Relaxed structures from a DFT study of the etch step CF4(g) → CF2 (on 1 N) + 2 F (each on 1 Si) (CF4 breaking its C-F bond) on bare β-Si3N4(0001)

They can include metastable forms and reference structures, such as a clean host or a free molecule. Learned potentials proposed many of the starting structures, and made any amorphous part.

A slab (CF4H18N60Si45), relaxed in r2SCAN+rVV10 with the first 60 atoms held:
128
Lattice="13.1581 0 0 -6.5791 11.3953 0 0 0 25" pbc="T T F"
H 10.907 0.976 6
H 6.859 1.361 6
H 1.971 1.461 6
H 4.328 4.775 6
H 0.28 5.159 6
H 8.55 5.26 6
H -2.251 8.573 6
H 6.859 8.958 6
H 1.971 9.058 6
H 4.546 1.866 6.36
H -0.657 2.727 6.36
H 9.269 3.005 6.359
H -2.033 5.664 6.36
H 5.922 6.525 6.36
H 2.689 6.803 6.359
H 4.546 9.463 6.36
H -0.657 10.323 6.36
H -3.89 10.602 6.359
N 8.772 0 7.197
Si 10.487 0.212 7.197
Si 7.731 1.379 7.197
Si 1.52 2.207 7.197
N -0.203 2.392 7.197
N 4.609 2.426 7.197
N 8.752 2.779 7.197
N 2.193 3.798 7.197
Si 3.908 4.011 7.197
Si 1.152 5.177 7.197
Si 8.099 6.006 7.197
N -1.97 6.225 7.197
N 6.376 6.191 7.197
N 2.173 6.577 7.197
N -4.386 7.597 7.197
Si -2.672 7.809 7.197
Si 7.731 8.975 7.197
Si 1.52 9.804 7.197
N -0.203 9.989 7.197
N 4.609 10.023 7.197
N -4.406 10.375 7.197
N 4.386 0 8.649
N 10.985 1.02 8.649
N 1.97 1.372 8.649
N 6.783 1.406 8.649
Si 5.059 1.591 8.649
Si -1.152 2.42 8.649
Si 9.251 3.586 8.649
N -2.193 3.799 8.649
N 4.406 4.818 8.649
N 0.203 5.205 8.649
N 8.549 5.171 8.649
Si -1.52 5.389 8.649
Si 5.427 6.218 8.649
Si 2.672 7.384 8.649
N 4.386 7.597 8.649
N -2.173 8.617 8.649
N 1.97 8.969 8.649
N 6.782 9.003 8.649
Si 5.059 9.188 8.649
Si -1.152 10.017 8.649
Si -3.908 11.183 8.649
N 8.771 0 10.115
Si 10.502 0.187 10.072
Si 7.746 1.406 10.072
Si 1.488 2.199 10.091
N -0.234 2.355 10.115
N 4.656 2.416 10.115
N 8.736 2.822 10.113
N 2.195 3.793 10.117
Si 3.922 3.981 10.071
Si 1.17 5.198 10.07
Si 8.066 6.006 10.072
N -1.925 6.215 10.113
N 6.344 6.157 10.114
N 2.158 6.62 10.113
N -4.385 7.596 10.119
Si -2.654 7.78 10.072
Si 7.748 9.001 10.069
Si 1.488 9.806 10.072
N -0.234 9.952 10.115
N 4.656 10.016 10.115
N -4.42 10.417 10.113
N 10.893 1.037 11.542
N 6.818 1.327 11.548
N 4.319 4.83 11.542
N 0.237 5.124 11.539
N 8.598 5.235 11.543
N -2.255 8.619 11.548
N 6.816 8.915 11.541
N 2.025 9.043 11.545
N 2.013 1.431 11.57
Si 5.082 1.579 11.638
Si -1.167 2.412 11.642
Si 9.253 3.611 11.633
N -2.194 3.8 11.585
Si -1.492 5.373 11.633
Si 5.4 6.204 11.635
Si 2.667 7.412 11.636
N 4.384 7.599 11.593
Si 5.083 9.176 11.636
Si -1.174 9.999 11.638
Si -3.905 11.205 11.633
N -2.19 11.393 11.592
Si 7.961 1.469 12.791
Si 3.857 3.773 12.784
Si 1.382 5.263 12.779
Si 7.905 6.14 12.794
Si -2.703 7.556 12.792
Si -5.193 9.032 12.776
Si 1.331 9.957 12.792
Si 3.875 11.372 12.786
Si 1.339 2.309 12.87
N -0.256 2.345 13.04
N 4.642 2.401 13.038
N 8.762 2.831 13.042
N -1.925 6.184 13.044
N 6.326 6.174 13.042
N 2.171 6.631 13.038
N -0.249 9.972 13.043
N 4.659 10 13.042
N -4.372 10.379 13.028
N 2.185 3.805 13.244
N 8.776 0.001 13.259
N 8.776 7.573 13.262
F 2.012 1.378 14.451
F 0.29 0.125 15.079
C 1.251 0.851 15.546
F 2.105 0.158 16.238
F 0.811 1.883 16.209

A slab (CF4H18N60Si45), relaxed in r2SCAN+rVV10 with the first 60 atoms held:
128
Lattice="13.1581 0 0 -6.5791 11.3953 0 0 0 25" pbc="T T F"
H 10.907 0.976 6
H 6.859 1.361 6
H 1.971 1.461 6
H 4.328 4.775 6
H 0.28 5.159 6
H 8.55 5.26 6
H -2.251 8.573 6
H 6.859 8.958 6
H 1.971 9.058 6
H 4.546 1.866 6.36
H -0.657 2.727 6.36
H 9.269 3.005 6.359
H -2.033 5.664 6.36
H 5.922 6.525 6.36
H 2.689 6.803 6.359
H 4.546 9.463 6.36
H -0.657 10.323 6.36
H -3.89 10.602 6.359
N 8.772 0 7.197
Si 10.487 0.212 7.197
Si 7.731 1.379 7.197
Si 1.52 2.207 7.197
N -0.203 2.392 7.197
N 4.609 2.426 7.197
N 8.752 2.779 7.197
N 2.193 3.798 7.197
Si 3.908 4.011 7.197
Si 1.152 5.177 7.197
Si 8.099 6.006 7.197
N -1.97 6.225 7.197
N 6.376 6.191 7.197
N 2.173 6.577 7.197
N -4.386 7.597 7.197
Si -2.672 7.809 7.197
Si 7.731 8.975 7.197
Si 1.52 9.804 7.197
N -0.203 9.989 7.197
N 4.609 10.023 7.197
N -4.406 10.375 7.197
N 4.386 0 8.649
N 10.985 1.02 8.649
N 1.97 1.372 8.649
N 6.783 1.406 8.649
Si 5.059 1.591 8.649
Si -1.152 2.42 8.649
Si 9.251 3.586 8.649
N -2.193 3.799 8.649
N 4.406 4.818 8.649
N 0.203 5.205 8.649
N 8.549 5.171 8.649
Si -1.52 5.389 8.649
Si 5.427 6.218 8.649
Si 2.672 7.384 8.649
N 4.386 7.597 8.649
N -2.173 8.617 8.649
N 1.97 8.969 8.649
N 6.782 9.003 8.649
Si 5.059 9.188 8.649
Si -1.152 10.017 8.649
Si -3.908 11.183 8.649
N 8.773 0.001 10.117
Si 10.502 0.185 10.072
Si 7.748 1.405 10.072
Si 1.488 2.211 10.069
N -0.235 2.357 10.114
N 4.654 2.419 10.112
N 8.737 2.824 10.115
N 2.187 3.8 10.119
Si 3.918 3.985 10.071
Si 1.16 5.209 10.092
Si 8.064 6.005 10.072
N -1.927 6.216 10.111
N 6.345 6.157 10.113
N 2.156 6.622 10.114
N 8.771 7.596 10.12
Si -2.658 7.782 10.07
Si 7.747 9.003 10.072
Si 1.49 9.803 10.074
N -0.233 9.953 10.114
N 4.655 10.015 10.113
N -4.419 10.418 10.113
N 10.9 1.028 11.548
N 6.819 1.327 11.547
N 2.025 1.441 11.537
N 4.32 4.829 11.54
N 8.592 5.239 11.548
N -2.265 8.634 11.541
N 6.814 8.929 11.543
N 2.028 9.038 11.544
N 4.389 0.003 11.591
Si 5.085 1.583 11.636
Si -1.173 2.405 11.635
Si 9.246 3.614 11.638
N 10.963 3.797 11.596
N 0.231 5.136 11.572
Si -1.503 5.379 11.631
Si 5.4 6.204 11.634
Si 2.67 7.399 11.642
N 4.386 7.597 11.585
Si 5.08 9.172 11.633
Si -1.174 10.005 11.635
Si -3.905 11.212 11.633
Si 7.96 1.464 12.793
Si 1.346 2.366 12.78
Si 3.865 3.773 12.783
Si 7.9 6.163 12.791
Si -2.734 7.585 12.783
Si -5.214 9.078 12.795
Si 1.33 9.945 12.792
Si 3.87 11.36 12.789
Si 1.326 5.279 12.875
N -0.236 2.377 13.034
N 4.651 2.402 13.037
N 8.766 2.823 13.046
N -1.989 6.193 13.023
N 6.321 6.175 13.042
N 2.163 6.636 13.037
N -0.25 9.966 13.041
N 4.652 9.988 13.042
N -4.397 10.43 13.04
N 2.198 3.8 13.251
N 8.753 7.609 13.262
N 2.192 11.389 13.259
F 0.184 5.29 14.521
F -1.579 4.054 15.026
C -0.474 4.498 15.512
F 0.352 3.547 15.849
F -0.674 5.324 16.505

A slab (CF4H18N60Si45), relaxed in r2SCAN+rVV10 with the first 60 atoms held:
128
Lattice="13.1581 0 0 -6.5791 11.3953 0 0 0 25" pbc="T T F"
H 10.907 0.976 6
H 6.859 1.361 6
H 1.971 1.461 6
H 4.328 4.775 6
H 0.28 5.159 6
H 8.55 5.26 6
H -2.251 8.573 6
H 6.859 8.958 6
H 1.971 9.058 6
H 4.546 1.866 6.36
H -0.657 2.727 6.36
H 9.269 3.005 6.359
H -2.033 5.664 6.36
H 5.922 6.525 6.36
H 2.689 6.803 6.359
H 4.546 9.463 6.36
H -0.657 10.323 6.36
H -3.89 10.602 6.359
N 8.772 0 7.197
Si 10.487 0.212 7.197
Si 7.731 1.379 7.197
Si 1.52 2.207 7.197
N -0.203 2.392 7.197
N 4.609 2.426 7.197
N 8.752 2.779 7.197
N 2.193 3.798 7.197
Si 3.908 4.011 7.197
Si 1.152 5.177 7.197
Si 8.099 6.006 7.197
N -1.97 6.225 7.197
N 6.376 6.191 7.197
N 2.173 6.577 7.197
N -4.386 7.597 7.197
Si -2.672 7.809 7.197
Si 7.731 8.975 7.197
Si 1.52 9.804 7.197
N -0.203 9.989 7.197
N 4.609 10.023 7.197
N -4.406 10.375 7.197
N 4.386 0 8.649
N 10.985 1.02 8.649
N 1.97 1.372 8.649
N 6.783 1.406 8.649
Si 5.059 1.591 8.649
Si -1.152 2.42 8.649
Si 9.251 3.586 8.649
N -2.193 3.799 8.649
N 4.406 4.818 8.649
N 0.203 5.205 8.649
N 8.549 5.171 8.649
Si -1.52 5.389 8.649
Si 5.427 6.218 8.649
Si 2.672 7.384 8.649
N 4.386 7.597 8.649
N -2.173 8.617 8.649
N 1.97 8.969 8.649
N 6.782 9.003 8.649
Si 5.059 9.188 8.649
Si -1.152 10.017 8.649
Si -3.908 11.183 8.649
N 8.771 0 10.118
Si 10.503 0.188 10.074
Si 7.747 1.406 10.072
Si 1.487 2.198 10.092
N -0.233 2.355 10.113
N 4.656 2.416 10.114
N 8.736 2.822 10.113
N 2.194 3.792 10.119
Si 3.92 3.982 10.069
Si 1.169 5.199 10.071
Si 8.067 6.006 10.072
N -1.925 6.215 10.113
N 6.345 6.158 10.113
N 2.157 6.62 10.112
N -4.384 7.597 10.12
Si -2.654 7.78 10.072
Si 7.747 9.001 10.07
Si 1.488 9.805 10.072
N -0.235 9.953 10.115
N 4.655 10.015 10.114
N -4.419 10.416 10.111
N 10.896 1.036 11.544
N 6.817 1.329 11.548
N 4.319 4.832 11.537
N 0.236 5.125 11.54
N 8.597 5.235 11.543
N -2.253 8.619 11.549
N 6.813 8.915 11.541
N 2.02 9.04 11.547
N 4.389 -0.001 11.597
N 2.016 1.43 11.572
Si 5.082 1.58 11.635
Si -1.164 2.412 11.642
Si 9.255 3.611 11.633
N -2.193 3.799 11.585
Si -1.493 5.373 11.634
Si 5.401 6.206 11.633
Si 2.666 7.41 11.636
N 4.382 7.598 11.591
Si 5.08 9.175 11.635
Si -1.174 10 11.638
Si -3.907 11.203 11.63
Si 7.964 1.47 12.789
Si 3.857 3.781 12.78
Si 1.379 5.259 12.783
Si 7.903 6.138 12.795
Si -2.708 7.557 12.791
Si -5.202 9.033 12.782
Si 1.332 9.96 12.793
Si 3.88 11.373 12.792
Si 1.345 2.306 12.877
N -0.249 2.354 13.036
N 4.638 2.406 13.034
N 8.761 2.832 13.042
N -1.929 6.185 13.043
N 6.324 6.17 13.041
N 2.173 6.625 13.037
N -0.248 9.98 13.046
N 4.65 9.994 13.04
N -4.369 10.374 13.022
N 8.777 0.003 13.26
N 2.188 3.802 13.251
N 8.771 7.573 13.262
F 1.908 1.314 14.51
F 3.86 0.402 15.019
C 2.921 1.134 15.506
F 3.329 2.324 15.848
F 2.3 0.544 16.491
